Relaxed crystal structures

LaCo2Al3 (P6/mmm), relaxed in r2SCAN:
{"group": "P6/mmm", "cell": {"a": 5.403, "c": 4.055}, "sites": [["La", "1a", 0, 0, 0], ["Co", "2c", "1/3", "2/3", 0], ["Al", "3g", 0.5, 0, 0.5]]}

LaCo2Al3 (Cmcm), relaxed in r2SCAN:
{"group": "Cmcm", "cell": {"a": 10.264, "b": 7.944, "c": 5}, "sites": [["La", "4c", 0, 0.1518, 0.25], ["Co", "8e", 0.2979, 0, 0], ["Al", "4c", 0, 0.5634, 0.25], ["Al", "8g", 0.1974, 0.7737, 0.25]]}

Mg2Ru4Al3 (I4/mmm), relaxed in r2SCAN:
{"group": "I4/mmm", "cell": {"a": 3.025, "c": 28.713}, "sites": [["Al", "2a", 0, 0, 0], ["Ru", "4e", 0, 0, 0.4491], ["Al", "4e", 0, 0, 0.1019], ["Ru", "4e", 0, 0, 0.348], ["Mg", "4e", 0, 0, 0.2089]]}

YIrAl (Pnma), relaxed in revTPSS:
{"group": "Pnma", "cell": {"a": 6.829, "b": 4.207, "c": 7.87}, "sites": [["Y", "4c", 0.0299, 0.25, 0.681], ["Al", "4c", 0.1416, 0.25, 0.0618], ["Ir", "4c", 0.2697, 0.25, 0.3808]]}

Y2OsPtAl2 (Pmc21), relaxed in r2SCAN:
{"group": "Pmc2_1", "cell": {"a": 4.24, "b": 7.936, "c": 6.917}, "sites": [["Y", "2a", 0, 0.4314, 0.03], ["Al", "2a", 0, 0.8057, 0.1471], ["Pt", "2a", 0, 0.1271, 0.2754], ["Y", "2b", 0.5, 0.0729, 0.9718], ["Al", "2b", 0.5, 0.6871, 0.8647], ["Os", "2b", 0.5, 0.3705, 0.7318]]}

La2OsPtAl2 (Pmc21), relaxed in r2SCAN:
{"group": "Pmc2_1", "cell": {"a": 4.302, "b": 8.248, "c": 7.22}, "sites": [["La", "2a", 0, 0.4383, 0.028], ["Al", "2a", 0, 0.8046, 0.134], ["Pt", "2a", 0, 0.1349, 0.276], ["La", "2b", 0.5, 0.075, 0.9581], ["Al", "2b", 0.5, 0.6876, 0.8659], ["Os", "2b", 0.5, 0.3666, 0.72]]}

La2RuPtAl2 (Pmc21), relaxed in r2SCAN:
{"group": "Pmc2_1", "cell": {"a": 4.319, "b": 8.214, "c": 7.2}, "sites": [["La", "2a", 0, 0.4408, 0.028], ["Al", "2a", 0, 0.8111, 0.1226], ["Pt", "2a", 0, 0.1344, 0.265], ["La", "2b", 0.5, 0.0799, 0.9452], ["Al", "2b", 0.5, 0.6918, 0.8621], ["Ru", "2b", 0.5, 0.3595, 0.7175]]}

Y4CoIr3Al4 (Pm), relaxed in r2SCAN:
{"group": "Pm", "cell": {"a": 6.861, "b": 4.163, "c": 7.919, "beta": 89.72}, "sites": [["Y", "1a", 0.028, 0, 0.681], ["Y", "1a", 0.5324, 0, 0.8218], ["Al", "1a", 0.1363, 0, 0.0624], ["Al", "1a", 0.6375, 0, 0.448], ["Ir", "1a", 0.2681, 0, 0.3803], ["Ir", "1a", 0.768, 0, 0.1249], ["Y", "1b", 0.9641, 0.5, 0.3267], ["Y", "1b", 0.4667, 0.5, 0.1814], ["Al", "1b", 0.8607, 0.5, 0.942], ["Al", "1b", 0.3641, 0.5, 0.5623], ["Co", "1b", 0.7262, 0.5, 0.6259], ["Ir", "1b", 0.2294, 0.5, 0.879]]}
